Relaxed surfaces of DyTaO4 (C2/c)

Miller indices refer to the conventional cell with roughly a = 7.0 Å, b = 10.9 Å, c = 5.1 Å, beta = 130.6°. A slab's termination, or an adsorbate's site, needn't be the most stable one. Unless it was free, the lattice is the bulk crystal's, which may come from another functional.

A (010) slab (4 Dy, 16 O and 4 Ta atoms), relaxed in r2SCAN:
24
Lattice="5.0581 0 0 -0.5009 5.294 0 0 0 25.4114" pbc="T T F"
O 4.752 1.119 7.663
O 2.335 4.175 7.663
Dy 1.014 2.647 8.619
Ta 3.794 0 8.747
O 2.477 1.222 9.523
O 4.609 4.072 9.523
O 0.019 1.326 10.351
O 2.009 3.968 10.351
Ta 1.265 0 11.047
Dy 3.543 2.647 11.418
O 2.447 0.835 12.22
O -0.418 4.459 12.22
O -0.168 1.812 13.192
O 2.196 3.482 13.192
Dy 3.794 0 13.994
Ta 1.014 2.647 14.364
O 2.259 1.321 15.06
O -0.231 3.973 15.06
O 4.859 1.425 15.889
O 2.227 3.869 15.889
Ta 3.543 2.647 16.665
Dy 1.265 0 16.792
O 2.585 1.528 17.749
O 4.501 3.766 17.749
